Relaxed point defects in CuLaO2 (R-3m)

Each is one defect in a periodic cell, named by the atoms that it adds and removes. Nearby atoms may have rearranged, and its site needn't be the most stable one. Unless it was free, the lattice is the bulk crystal's, which may come from another functional.

O in place of one Cu atom (Cu11La12O25, charge -3), loosely relaxed in r2SCAN:
48
Lattice="-7.7055 2.2244 -5.6303 -1.9264 -7.7853 -5.6303 -9.6318 1.1122 5.6303" pbc="T T T"
O -9.651 -5.582 -9.478
La -9.603 -3.37 -8.712
O -11.531 -4.45 -7.485
O -7.692 -4.435 -7.534
O -15.401 -4.371 -7.441
O -9.585 -1.51 -7.38
Cu -11.556 -4.366 -5.677
Cu -7.614 -4.383 -5.731
Cu -15.298 -4.384 -5.638
Cu -3.89 -4.291 -5.56
Cu -9.591 -1.359 -5.584
Cu -5.66 -1.226 -5.558
Cu -13.487 -1.122 -5.531
O -7.55 -4.363 -3.926
O -11.579 -4.34 -3.873
O -15.289 -4.411 -3.844
O -3.878 -4.315 -3.77
O -9.597 -1.176 -3.79
O -5.671 -1.202 -3.769
O -13.437 -1.088 -3.742
La -9.608 -5.552 -3.054
La -5.784 1.15 -3.071
La -9.583 1.142 -3.015
La -5.724 -5.509 -2.789
La -15.393 -2.217 -2.829
La -7.626 -2.21 -2.793
La -11.527 -2.241 -2.739
La -13.481 1.143 -2.736
La -13.431 -5.719 -2.408
La -3.682 -2.126 -2.428
O -7.695 0.022 -1.854
O -9.556 -3.368 -1.819
O -11.5 0.032 -1.802
O -13.47 -3.297 -1.716
O -5.78 -3.341 -1.688
O -15.369 -0.01 -1.715
O -4.168 0.236 -1.744
O -1.948 -1.127 -1.162
Cu -9.514 -3.279 -0.016
Cu -11.543 0.006 0.002
Cu -7.636 -0.04 -0.046
Cu -4.036 0.144 0.049
O -9.536 -3.26 1.778
O -7.619 -0.079 1.758
O -11.563 -0.013 1.791
O -3.89 0.053 1.843
La -9.738 -0.99 3.223
O -9.347 1.273 3.65

O in place of one Cu atom (Cu11La12O25, charge -2, atomic moments summing to 0.9 μB), loosely relaxed in r2SCAN:
48
Lattice="-7.7055 2.2244 -5.6303 -1.9264 -7.7853 -5.6303 -9.6318 1.1122 5.6303" pbc="T T T"
O -9.569 -5.528 -9.52
La -9.587 -3.375 -8.605
O -11.514 -4.484 -7.542
O -7.683 -4.437 -7.454
O -9.425 -1.248 -7.474
O -15.445 -4.376 -7.426
Cu -11.544 -4.413 -5.738
Cu -7.628 -4.421 -5.657
Cu -9.576 -1.148 -5.653
Cu -15.362 -4.321 -5.634
Cu -3.822 -4.346 -5.545
Cu -5.664 -1.159 -5.55
Cu -13.492 -1.125 -5.506
O -7.612 -4.402 -3.859
O -11.542 -4.324 -3.932
O -15.328 -4.321 -3.845
O -9.534 -1.293 -3.825
O -3.838 -4.325 -3.744
O -5.653 -1.171 -3.748
O -13.443 -1.091 -3.707
La -9.595 1.136 -3.304
La -5.785 1.167 -2.973
La -9.63 -5.559 -2.938
La -13.408 -5.54 -2.821
La -5.73 -5.5 -2.764
La -7.623 -2.214 -2.771
La -15.357 -2.197 -2.705
La -11.483 -2.194 -2.744
La -13.419 1.162 -2.742
La -3.725 -2.155 -2.404
O -7.716 0.058 -1.913
O -9.582 -3.395 -1.801
O -11.434 0.07 -1.817
O -3.869 0.24 -1.836
O -13.4 -3.332 -1.717
O -5.76 -3.326 -1.67
O -15.366 0.067 -1.72
Cu -7.657 0.011 -0.11
Cu -9.492 -3.359 -0.009
O -2.848 -1.65 -0.039
Cu -11.539 0.014 -0.002
Cu -3.863 0.048 -0.014
O -7.584 -0.047 1.696
O -9.475 -3.34 1.78
O -11.611 -0.031 1.813
O -3.96 0.17 1.812
La -9.574 -1.065 2.797
O -9.559 1.147 3.533

La in place of one O atom (Cu12La13O23, charge +3), loosely relaxed in r2SCAN:
48
Lattice="-7.7055 2.2244 -5.6303 -1.9264 -7.7853 -5.6303 -9.6318 1.1122 5.6303" pbc="T T T"
La -9.598 -3.198 -8.206
O -15.394 -4.471 -7.355
O -7.709 -4.477 -7.361
O -11.5 -4.43 -7.342
O -9.584 -0.934 -7.263
La -7.99 0.114 -5.88
Cu -10.521 -1.323 -5.571
Cu -13.255 -1.141 -5.572
Cu -15.388 -4.472 -5.543
Cu -7.721 -4.474 -5.546
Cu -3.693 -4.505 -5.519
Cu -11.475 -4.352 -5.529
O -9.51 -0.923 -3.998
O -5.807 -1.085 -3.91
O -13.494 -1.129 -3.782
O -11.533 -4.496 -3.726
O -15.304 -4.441 -3.732
O -7.715 -4.43 -3.739
O -3.769 -4.43 -3.711
O -11.549 2.223 -3.747
La -5.756 -5.544 -2.766
La -3.869 -2.196 -2.833
La -13.514 1.148 -2.827
La -13.423 -5.582 -2.662
La -9.596 -5.583 -2.698
La -11.588 -2.262 -2.74
La -15.398 -2.233 -2.742
La -7.702 -2.235 -2.7
La -5.615 1.133 -2.737
La -9.766 1.136 -2.585
O -7.667 0.127 -1.934
O -9.636 -3.334 -1.752
O -11.628 -0.003 -1.811
O -15.669 0.161 -1.793
O -13.442 -3.329 -1.696
O -5.742 -3.294 -1.736
O -3.843 -0.018 -1.722
Cu -15.117 -0.106 -0.061
Cu -7.563 0.185 -0.141
Cu -9.801 -3.631 0.029
Cu -11.778 0.083 -0.035
Cu -3.818 -0.058 0.083
Cu -11.333 -5.96 0.423
O -11.644 0.085 1.747
O -7.591 0.109 1.651
O -9.649 -3.402 1.825
La -9.589 -1.06 2.067
O -9.666 0.692 3.867

La in place of one O atom (Cu12La13O23, charge +5), loosely relaxed in r2SCAN:
48
Lattice="-7.7055 2.2244 -5.6303 -1.9264 -7.7853 -5.6303 -9.6318 1.1122 5.6303" pbc="T T T"
La -9.705 -3.224 -8.191
O -15.457 -4.501 -7.376
O -11.543 -4.485 -7.373
O -7.811 -4.501 -7.382
O -9.706 -1.112 -7.392
Cu -9.328 -0.512 -5.744
Cu -15.457 -4.551 -5.587
Cu -3.884 -4.621 -5.641
Cu -11.594 -4.52 -5.572
Cu -7.725 -4.344 -5.577
Cu -5.659 -1.561 -5.628
La -6.664 1.001 -5.228
O -8.545 0.141 -4.253
O -5.732 -0.977 -3.863
O -15.874 -4.75 -3.815
O -11.65 -4.599 -3.779
O -3.853 -4.552 -3.846
O -7.687 -4.395 -3.793
O -13.638 -1.222 -3.849
O -11.535 2.119 -3.649
La -13.619 -5.691 -3.022
La -15.583 -2.329 -2.958
La -9.593 -5.536 -2.868
La -3.904 -2.301 -2.852
La -5.827 -5.601 -2.755
La -11.84 -2.407 -2.797
La -7.661 -2.159 -2.834
La -13.538 1.024 -2.832
La -9.786 1.055 -2.419
O -9.715 -3.194 -1.923
La -5.535 0.948 -1.895
O -13.684 -3.519 -1.817
O -5.856 -3.277 -1.826
O -11.653 -0.222 -1.843
O -15.569 -0.112 -1.76
O -3.578 -0.211 -1.602
O -7.673 0.004 -1.649
Cu -11.75 -5.063 -0.485
Cu -9.896 -3.398 -0.127
Cu -5.886 -3.365 -0.021
Cu -11.672 -0.209 -0.044
Cu -7.778 -0.031 0.139
Cu -3.589 -0.237 0.209
O -9.805 -3.437 1.685
O -11.598 -0.099 1.744
O -7.779 -0.026 1.92
La -9.695 -1.228 2.599
O -9.466 1.105 4.259

La in place of one O atom (Cu12La13O23, charge +4, atomic moments summing to 0.5 μB), loosely relaxed in r2SCAN:
48
Lattice="-7.7055 2.2244 -5.6303 -1.9264 -7.7853 -5.6303 -9.6318 1.1122 5.6303" pbc="T T T"
La -9.584 -3.195 -8.192
O -15.38 -4.468 -7.377
O -7.713 -4.49 -7.36
O -11.478 -4.428 -7.364
O -9.541 -0.954 -7.231
La -8.094 0.131 -5.801
Cu -15.398 -4.47 -5.567
Cu -11.457 -4.291 -5.557
Cu -10.606 -1.362 -5.559
Cu -13.25 -1.155 -5.562
Cu -7.713 -4.47 -5.546
O -9.496 -0.866 -4.034
O -5.783 -1.076 -3.873
O -11.509 -4.473 -3.763
O -15.366 -4.436 -3.753
O -17.349 -1.219 -3.832
O -13.507 -1.143 -3.773
O -3.726 -4.451 -3.738
O -7.68 -4.415 -3.743
O -11.514 2.184 -3.735
La -13.438 -5.571 -2.803
La -5.735 -5.559 -2.781
La -3.847 -2.224 -2.833
La -13.51 1.142 -2.817
La -9.56 -5.549 -2.749
La -11.598 -2.278 -2.728
La -15.402 -2.244 -2.729
La -7.675 -2.243 -2.683
La -5.571 1.088 -2.634
La -9.798 1.103 -2.478
O -7.661 0.122 -1.908
O -9.626 -3.319 -1.764
O -11.664 -0.037 -1.769
O -15.711 0.179 -1.768
O -13.439 -3.379 -1.708
O -5.713 -3.313 -1.728
O -3.782 -0.042 -1.713
Cu -11.61 -5.6 -0.097
Cu -7.567 0.181 -0.111
Cu -9.871 -3.635 0.004
Cu -15.179 -0.055 -0.035
Cu -11.738 0.017 0.009
Cu -13.2 -3.536 0.089
Cu -3.751 -0.083 0.094
O -7.613 0.097 1.681
O -11.579 0.019 1.787
La -9.557 -1.125 2.147
O -9.709 0.884 4.075

La in place of one O atom (Cu12La13O23, charge +2, atomic moments summing to 0.7 μB), loosely relaxed in r2SCAN:
48
Lattice="-7.7055 2.2244 -5.6303 -1.9264 -7.7853 -5.6303 -9.6318 1.1122 5.6303" pbc="T T T"
La -9.602 -3.163 -8.105
O -15.416 -4.485 -7.353
O -11.504 -4.469 -7.372
O -7.723 -4.511 -7.358
O -9.377 -0.853 -7.346
La -7.98 0.197 -5.896
Cu -11.465 -4.041 -5.552
Cu -13.19 -1.241 -5.562
Cu -3.624 -4.62 -5.492
Cu -15.396 -4.479 -5.548
Cu -7.74 -4.511 -5.547
Cu -10.517 -1.605 -5.487
Cu -2.023 -6.851 -5.127
O -9.315 -0.793 -4.142
O -5.722 -1.102 -3.854
O -17.354 -1.229 -3.821
O -13.558 -1.15 -3.751
O -11.552 -4.505 -3.75
O -7.717 -4.46 -3.744
O -15.331 -4.434 -3.741
O -3.758 -4.409 -3.68
O -11.558 2.244 -3.733
La -11.633 -2.293 -2.764
La -7.698 -2.236 -2.751
La -13.521 1.131 -2.841
La -13.414 -5.601 -2.733
La -9.631 -5.598 -2.709
La -5.755 -5.538 -2.719
La -15.416 -2.232 -2.715
La -3.844 -2.23 -2.69
La -5.604 1.111 -2.728
La -9.745 1.146 -2.603
O -7.651 0.121 -1.919
O -9.649 -3.321 -1.775
O -11.605 -0.023 -1.845
O -15.623 0.149 -1.761
O -13.444 -3.378 -1.676
O -5.822 -3.288 -1.743
O -3.822 0.012 -1.701
Cu -11.793 0.043 -0.067
Cu -7.557 0.172 -0.129
Cu -9.845 -3.628 0.006
Cu -15.107 -0.074 -0.015
Cu -3.784 0.026 0.101
O -11.708 0.045 1.716
O -7.595 0.087 1.658
La -9.632 -1.088 2.064
O -9.664 0.723 3.728

La in place of one Cu atom (Cu11La13O24, charge +2), loosely relaxed in r2SCAN:
48
Lattice="-7.7055 2.2244 -5.6303 -1.9264 -7.7853 -5.6303 -9.6318 1.1122 5.6303" pbc="T T T"
O -9.542 -5.656 -9.441
La -9.655 -3.334 -8.506
O -11.528 -4.395 -7.431
O -7.736 -4.324 -7.393
O -15.603 -4.42 -7.335
Cu -9.529 -1.022 -5.728
Cu -11.571 -4.419 -5.637
Cu -7.669 -4.31 -5.602
Cu -3.928 -4.328 -5.631
Cu -5.638 -1.388 -5.625
Cu -15.547 -4.452 -5.539
O -9.571 -0.97 -3.932
O -5.776 -0.913 -3.866
O -11.632 -4.443 -3.844
O -7.657 -4.423 -3.817
O -3.905 -4.413 -3.823
O -13.554 -1.051 -3.827
O -15.522 -4.509 -3.736
O -11.579 2.27 -3.695
La -9.639 -5.509 -2.997
La -11.588 -2.183 -2.908
La -7.717 -2.181 -2.855
La -13.487 -5.541 -2.756
La -15.433 -2.212 -2.843
La -3.856 -2.205 -2.788
La -13.518 1.136 -2.77
La -5.801 -5.506 -2.716
La -9.665 1.131 -2.681
La -5.713 1.141 -2.335
O -9.668 -3.307 -1.939
O -1.82 -3.285 -1.903
O -13.496 -3.272 -1.809
O -5.8 -3.242 -1.798
O -11.595 -0.023 -1.82
O -7.737 -0.025 -1.778
O -15.597 0.107 -1.752
O -3.764 -0.042 -1.652
Cu -9.653 -3.39 -0.148
Cu -5.835 -3.237 0.002
Cu -11.682 0.033 -0.033
Cu -7.691 -0.04 -0.001
La -16.62 2.254 -0.014
Cu -3.806 -0.022 0.145
O -9.648 -3.436 1.651
O -7.667 0.002 1.775
O -11.653 0.082 1.76
La -9.697 -1.154 2.342
O -9.587 1.006 3.798

La in place of one Cu atom (Cu11La13O24, charge +1, atomic moments summing to 0.4 μB), loosely relaxed in r2SCAN:
48
Lattice="-7.7055 2.2244 -5.6303 -1.9264 -7.7853 -5.6303 -9.6318 1.1122 5.6303" pbc="T T T"
O -9.565 -5.62 -9.364
La -9.664 -3.323 -8.438
O -15.546 -4.422 -7.371
O -11.573 -4.429 -7.432
O -7.703 -4.346 -7.398
Cu -3.906 -4.408 -5.652
Cu -9.557 -0.999 -5.709
Cu -15.361 -4.414 -5.571
Cu -11.634 -4.439 -5.641
Cu -7.647 -4.318 -5.612
Cu -5.814 -1.239 -5.627
O -13.526 -1.073 -3.853
O -9.656 -1.042 -3.892
O -15.531 -4.543 -3.769
O -3.905 -4.455 -3.845
O -11.634 -4.439 -3.847
O -7.65 -4.411 -3.829
O -5.797 -0.884 -3.839
La -9.633 -5.497 -3.028
La -15.438 -2.223 -2.901
La -11.579 -2.19 -2.873
La -7.74 -2.16 -2.889
La -3.882 -2.209 -2.874
La -13.496 -5.56 -2.78
La -13.523 1.116 -2.766
La -9.665 1.108 -2.755
La -5.799 -5.522 -2.734
La -5.724 1.106 -2.311
O -9.646 -3.323 -1.923
O -1.946 -3.308 -1.898
O -13.524 -3.304 -1.828
O -5.811 -3.245 -1.828
O -15.507 0.005 -1.803
O -11.585 -0.009 -1.818
O -7.764 -0.036 -1.753
O -3.771 -0.076 -1.675
Cu -9.679 -3.46 -0.116
Cu -5.832 -3.264 -0.025
Cu -7.735 -0.058 0.031
Cu -11.623 0.049 -0.027
La -16.323 2.688 0.007
Cu -3.808 -0.052 0.12
O -9.68 -3.401 1.699
O -7.691 -0.014 1.809
O -11.616 0.056 1.77
O -3.878 0.031 1.906
La -9.698 -1.173 2.558
O -9.601 1.086 3.791

Cu in place of one O atom (Cu13La12O23, charge +1), loosely relaxed in r2SCAN:
48
Lattice="-7.7055 2.2244 -5.6303 -1.9264 -7.7853 -5.6303 -9.6318 1.1122 5.6303" pbc="T T T"
La -9.55 -3.266 -8.274
O -7.7 -4.551 -7.449
O -15.414 -4.508 -7.393
O -11.456 -4.508 -7.386
O -9.594 -1.079 -7.405
Cu -1.967 -7.709 -5.581
Cu -15.357 -4.528 -5.592
Cu -11.499 -4.496 -5.582
Cu -7.643 -4.549 -5.631
Cu -3.84 -4.508 -5.596
Cu -13.463 -1.076 -5.608
Cu -9.608 -1.068 -5.594
Cu -3.779 -6.778 -4.607
O -5.719 -1.138 -3.878
O -3.861 -4.568 -3.779
O -15.302 -4.514 -3.792
O -11.555 -4.481 -3.783
O -7.599 -4.492 -3.823
O -13.45 -1.141 -3.812
O -9.633 -1.1 -3.791
La -3.821 -2.26 -2.851
La -7.682 -2.238 -2.879
La -5.67 1.055 -2.872
La -9.59 -5.59 -2.835
La -15.374 -2.257 -2.833
La -11.532 -2.27 -2.789
La -13.466 1.095 -2.845
La -13.393 -5.606 -2.676
La -5.787 -5.543 -2.589
La -9.661 1.015 -2.632
O -7.621 0.039 -1.879
O -9.569 -3.362 -1.805
O -13.47 -3.328 -1.766
O -5.764 -3.274 -1.777
O -3.915 -0.051 -1.803
O -15.368 -0.009 -1.849
O -11.577 -0.016 -1.773
Cu -7.595 0.013 -0.068
Cu -9.601 -3.399 0.003
Cu -15.349 0 -0.048
Cu -11.562 0.025 0.031
Cu -3.869 0.001 0.002
O -7.617 -0.023 1.729
O -9.619 -3.389 1.814
O -11.542 0.02 1.828
O -3.728 0.098 1.812
La -9.57 -1.103 2.745
O -9.461 1.017 3.825

Cu in place of one O atom (Cu13La12O23, charge +3), loosely relaxed in r2SCAN:
48
Lattice="-7.7055 2.2244 -5.6303 -1.9264 -7.7853 -5.6303 -9.6318 1.1122 5.6303" pbc="T T T"
La -9.513 -3.224 -8.057
O -15.383 -4.563 -7.425
O -7.664 -4.561 -7.411
O -11.435 -4.542 -7.43
O -9.675 -1.045 -7.331
Cu -15.399 -4.576 -5.62
Cu -11.464 -4.535 -5.629
Cu -7.608 -4.547 -5.592
Cu -9.675 -1.037 -5.529
Cu -4.034 -6.587 -4.619
O -3.696 -4.743 -3.917
O -13.464 -1.148 -3.866
O -15.414 -4.535 -3.823
O -11.503 -4.511 -3.846
O -7.572 -4.512 -3.783
O -5.761 -1.148 -3.843
O -9.587 -1.086 -3.737
La -3.814 -2.297 -2.977
La -13.428 -5.618 -2.917
La -9.571 -5.596 -2.862
La -15.397 -2.261 -2.907
La -11.534 -2.292 -2.881
La -13.504 1.031 -2.865
La -7.672 -2.267 -2.811
La -5.627 0.981 -2.705
La -5.797 -5.584 -2.522
La -9.694 0.937 -2.486
O -13.461 -3.349 -1.869
O -3.824 -0.166 -1.858
O -5.672 -3.331 -1.826
O -15.349 -0.06 -1.818
O -11.62 -0.071 -1.762
O -7.624 0.004 -1.788
O -9.641 -3.407 -1.732
Cu -11.586 -5.264 -0.348
Cu -13.22 -3.415 -0.094
Cu -3.741 -0.207 -0.062
Cu -5.687 -3.312 -0.025
Cu -15.356 -0.065 -0.014
Cu -11.567 -0.09 0.036
Cu -7.653 -0.015 0.025
Cu -9.841 -3.471 0.069
O -3.526 0.011 1.725
O -11.458 -0.077 1.824
O -7.716 -0.055 1.824
O -9.719 -3.34 1.873
La -9.585 -1.064 2.981
O -9.589 1.209 3.985

Cu in place of one O atom (Cu13La12O23, charge -1), loosely relaxed in r2SCAN:
48
Lattice="-7.7055 2.2244 -5.6303 -1.9264 -7.7853 -5.6303 -9.6318 1.1122 5.6303" pbc="T T T"
La -9.628 -3.247 -8.31
O -11.508 -4.596 -7.495
O -7.796 -4.6 -7.464
O -15.415 -4.489 -7.416
O -9.642 -1.149 -7.328
Cu -11.533 -4.587 -5.682
Cu -7.745 -4.584 -5.655
Cu -15.41 -4.458 -5.615
Cu -13.562 -1.195 -5.558
Cu -6.45 -0.753 -5.558
Cu -3.699 -4.669 -5.546
Cu -8.957 -0.754 -5.534
Cu -7.705 1.313 -5.425
O -11.555 -4.485 -3.879
O -7.67 -4.503 -3.856
O -15.378 -4.467 -3.814
O -9.733 -1.258 -3.786
O -5.68 -1.252 -3.787
O -13.52 -1.184 -3.756
O -3.884 -4.448 -3.735
O -17.294 -1.124 -3.739
La -7.702 -2.25 -2.868
La -9.688 0.98 -2.902
La -5.737 1.004 -2.938
La -13.453 -5.615 -2.796
La -9.632 -5.619 -2.82
La -5.774 -5.62 -2.792
La -11.559 -2.303 -2.776
La -15.428 -2.27 -2.686
La -3.864 -2.277 -2.7
La -13.534 1.035 -2.729
O -7.707 0.037 -1.856
O -9.622 -3.419 -1.752
O -11.517 -0.035 -1.766
O -3.899 0.023 -1.792
O -13.483 -3.421 -1.729
O -5.847 -3.424 -1.727
O -15.372 -0.072 -1.702
Cu -11.49 -0.033 0.043
Cu -7.679 0.015 -0.037
Cu -3.894 0.008 0.011
Cu -11.522 -5.301 0.071
Cu -9.745 -3.515 0.071
O -11.583 -0.057 1.842
O -7.659 -0.059 1.774
O -3.908 -0.069 1.811
La -9.616 -1.123 2.92
O -9.601 1.146 3.803

Cu in place of one O atom (Cu13La12O23, charge -3), loosely relaxed in r2SCAN:
48
Lattice="-7.7055 2.2244 -5.6303 -1.9264 -7.7853 -5.6303 -9.6318 1.1122 5.6303" pbc="T T T"
La -9.628 -3.2 -8.539
O -11.505 -4.461 -7.464
O -7.83 -4.514 -7.536
O -15.352 -4.405 -7.436
O -9.607 -1.169 -7.367
Cu -7.825 -4.463 -5.728
Cu -15.392 -4.422 -5.629
Cu -11.497 -4.391 -5.644
Cu -13.508 -1.2 -5.579
Cu -9.523 -1.055 -5.537
Cu -6.4 -0.58 -5.54
Cu -8.177 0.949 -5.218
O -7.687 -4.421 -3.933
O -15.392 -4.428 -3.826
O -11.522 -4.317 -3.835
O -3.879 -4.311 -3.767
O -5.622 -1.197 -3.759
O -13.455 -1.123 -3.78
O -9.788 -1.159 -3.72
La -5.735 -5.569 -2.968
La -7.71 -2.185 -2.885
La -15.434 -2.165 -2.771
La -5.646 1.006 -2.819
La -13.5 1.127 -2.808
La -13.468 -5.542 -2.717
La -9.624 -5.482 -2.698
La -9.76 1.072 -2.711
La -11.574 -2.286 -2.563
La -3.873 -2.202 -2.595
O -7.692 0.084 -1.836
O -5.873 -3.416 -1.746
O -13.621 -3.277 -1.747
O -9.467 -3.241 -1.74
O -15.358 0.007 -1.696
O -11.605 0.024 -1.67
O -3.865 0.097 -1.68
Cu -11.759 -5.775 -0.16
Cu -10.302 -3.872 0.017
Cu -13.037 -3.798 0.045
Cu -7.666 0.083 -0.027
Cu -11.583 0.019 0.13
Cu -2.597 0.116 0.158
O -9.578 -3.245 1.817
O -7.619 0.018 1.769
O -3.878 -0.049 1.828
O -11.628 -0.037 1.916
La -9.575 -1.081 2.921
O -9.56 1.159 3.566

Cu in place of one O atom (Cu13La12O23, charge +2, atomic moments summing to 0.7 μB), loosely relaxed in r2SCAN:
48
Lattice="-7.7055 2.2244 -5.6303 -1.9264 -7.7853 -5.6303 -9.6318 1.1122 5.6303" pbc="T T T"
La -9.55 -3.23 -8.17
O -7.69 -4.562 -7.45
O -15.396 -4.527 -7.437
O -11.455 -4.539 -7.425
O -9.624 -1.059 -7.351
Cu -15.386 -4.527 -5.632
Cu -11.507 -4.514 -5.623
Cu -7.63 -4.545 -5.634
Cu -13.409 -1.094 -5.613
Cu -9.637 -1.066 -5.547
Cu -3.894 -6.766 -4.603
O -5.747 -1.158 -3.855
O -3.803 -4.609 -3.805
O -15.363 -4.503 -3.831
O -11.543 -4.484 -3.833
O -7.576 -4.48 -3.827
O -13.451 -1.157 -3.82
O -9.61 -1.097 -3.748
La -9.569 -5.587 -2.903
La -3.819 -2.285 -2.896
La -13.48 1.061 -2.857
La -13.427 -5.609 -2.829
La -15.382 -2.26 -2.848
La -11.536 -2.29 -2.817
La -7.68 -2.258 -2.824
La -5.655 1.024 -2.816
La -5.779 -5.552 -2.588
La -9.688 0.963 -2.532
O -13.456 -3.37 -1.791
O -9.613 -3.416 -1.761
O -5.724 -3.304 -1.783
O -3.888 -0.089 -1.841
O -15.348 -0.03 -1.825
O -11.601 -0.048 -1.755
O -7.62 0.027 -1.836
Cu -11.523 -5.636 -0.174
Cu -13.253 -3.504 0.004
Cu -9.804 -3.543 0.045
Cu -11.571 -0.055 0.044
Cu -3.837 -0.1 -0.04
Cu -15.35 -0.045 -0.024
Cu -7.61 -0.007 -0.025
O -7.672 -0.059 1.772
O -11.497 -0.047 1.835
O -3.615 0.05 1.759
O -9.667 -3.361 1.854
La -9.575 -1.082 2.892
O -9.516 1.156 3.885

Cu in place of one O atom (Cu13La12O23, charge -2, atomic moments summing to 0.6 μB), loosely relaxed in r2SCAN:
48
Lattice="-7.7055 2.2244 -5.6303 -1.9264 -7.7853 -5.6303 -9.6318 1.1122 5.6303" pbc="T T T"
La -9.651 -3.201 -8.506
O -11.52 -4.456 -7.466
O -7.824 -4.492 -7.508
O -15.355 -4.417 -7.444
O -9.618 -1.134 -7.361
Cu -7.81 -4.435 -5.701
Cu -15.398 -4.444 -5.632
Cu -11.529 -4.408 -5.648
Cu -13.512 -1.184 -5.583
Cu -9.547 -1.002 -5.533
Cu -6.113 -0.771 -5.535
Cu -8.001 0.89 -5.197
O -7.69 -4.401 -3.906
O -15.413 -4.445 -3.823
O -11.546 -4.344 -3.839
O -3.889 -4.295 -3.772
O -13.483 -1.114 -3.786
O -9.764 -1.165 -3.716
O -5.685 -1.153 -3.73
La -5.739 -5.563 -2.964
La -15.452 -2.183 -2.796
La -7.735 -2.205 -2.817
La -13.488 1.14 -2.843
La -13.46 -5.529 -2.731
La -9.628 -5.503 -2.747
La -5.633 1.035 -2.724
La -9.752 1.076 -2.717
La -11.604 -2.272 -2.612
La -3.863 -2.207 -2.626
O -13.631 -3.259 -1.751
O -7.699 0.081 -1.829
O -5.861 -3.4 -1.749
O -9.546 -3.287 -1.742
O -15.403 0.044 -1.728
O -11.619 0.031 -1.703
O -3.815 0.076 -1.623
Cu -11.745 -5.788 -0.119
Cu -13.034 -3.81 0.04
Cu -10.261 -3.779 0.017
Cu -7.688 0.077 -0.024
Cu -11.602 0.038 0.099
Cu -2.645 0.099 0.113
O -9.631 -3.263 1.809
O -7.647 0.018 1.768
O -3.839 -0.045 1.787
O -11.632 -0.012 1.889
La -9.613 -1.063 2.882
O -9.556 1.147 3.62

Cu in place of one O atom (Cu13La12O23, charge -4, atomic moments summing to 0.5 μB), loosely relaxed in r2SCAN:
48
Lattice="-7.7055 2.2244 -5.6303 -1.9264 -7.7853 -5.6303 -9.6318 1.1122 5.6303" pbc="T T T"
La -9.649 -3.213 -8.578
O -11.532 -4.479 -7.463
O -7.834 -4.512 -7.542
O -15.358 -4.42 -7.426
O -9.656 -1.209 -7.392
Cu -7.827 -4.448 -5.735
Cu -15.381 -4.446 -5.619
Cu -11.544 -4.433 -5.644
Cu -13.543 -1.19 -5.594
Cu -9.133 -0.95 -5.545
Cu -6.542 -0.735 -5.538
Cu -8.001 1.081 -5.134
O -7.705 -4.458 -3.937
O -15.378 -4.47 -3.817
O -11.539 -4.357 -3.832
O -3.94 -4.301 -3.765
O -13.467 -1.108 -3.8
O -9.842 -1.179 -3.731
O -5.595 -1.194 -3.749
La -5.75 -5.582 -2.971
La -7.73 -2.185 -2.955
La -15.452 -2.174 -2.798
La -9.75 1.041 -2.759
La -5.644 0.998 -2.807
La -13.51 1.117 -2.801
La -13.463 -5.543 -2.664
La -9.635 -5.494 -2.676
La -11.57 -2.292 -2.58
La -3.869 -2.218 -2.575
O -5.894 -3.424 -1.757
O -9.447 -3.257 -1.771
O -13.674 -3.238 -1.775
O -7.695 0.055 -1.833
O -15.339 -0.003 -1.71
O -11.609 0.017 -1.671
O -3.854 0.084 -1.639
Cu -11.771 -5.667 -0.121
Cu -12.96 -3.667 0.023
Cu -10.364 -3.741 -0.01
Cu -7.678 0.061 -0.023
Cu -11.585 0.006 0.132
Cu -2.576 0.128 0.171
O -9.583 -3.234 1.81
O -3.883 -0.067 1.811
O -7.63 0.014 1.774
O -11.631 -0.018 1.922
La -9.613 -1.109 2.964
O -9.548 1.133 3.623

Cu in place of one La atom (Cu13La11O24, charge -2), loosely relaxed in r2SCAN:
48
Lattice="-7.7055 2.2244 -5.6303 -1.9264 -7.7853 -5.6303 -9.6318 1.1122 5.6303" pbc="T T T"
O -9.655 -5.577 -9.467
La -9.657 -3.364 -8.451
O -11.564 -4.487 -7.508
O -7.729 -4.487 -7.518
O -9.63 -1.14 -7.452
O -15.48 -4.432 -7.403
Cu -11.774 -4.366 -5.729
Cu -7.505 -4.354 -5.746
Cu -9.634 -1.118 -5.657
Cu -15.396 -4.478 -5.596
Cu -3.914 -4.453 -5.577
Cu -5.772 -1.168 -5.609
Cu -13.465 -1.101 -5.589
Cu -7.692 2.202 -5.628
O -11.966 -4.241 -3.976
O -7.28 -4.223 -4
O -9.653 -1.109 -3.87
O -15.367 -4.498 -3.798
O -3.87 -4.449 -3.782
O -17.343 -1.175 -3.783
O -13.478 -1.123 -3.788
O -5.729 -1.118 -3.814
La -13.402 -5.56 -2.796
La -5.858 -5.547 -2.801
La -15.388 -2.265 -2.845
La -11.517 -2.304 -2.785
La -7.751 -2.285 -2.829
La -3.855 -2.238 -2.787
La -13.513 1.089 -2.805
La -9.651 1.086 -2.83
La -5.772 1.088 -2.84
O -7.704 0.029 -1.889
O -5.766 -3.322 -1.751
O -15.431 -0.08 -1.77
O -11.554 0.002 -1.792
O -3.855 -0.015 -1.786
Cu -9.625 -6.5 -1.725
O -13.515 -3.349 -1.735
O -9.614 -3.058 -1.709
Cu -7.681 -0.242 -0.113
Cu -11.564 0 0.007
Cu -3.867 -0.001 0.011
Cu -9.627 -3.253 0.053
O -7.688 -0.509 1.638
O -11.557 -0.009 1.812
O -3.891 -0.007 1.809
La -9.601 -1.137 2.762
O -9.547 1.099 3.828
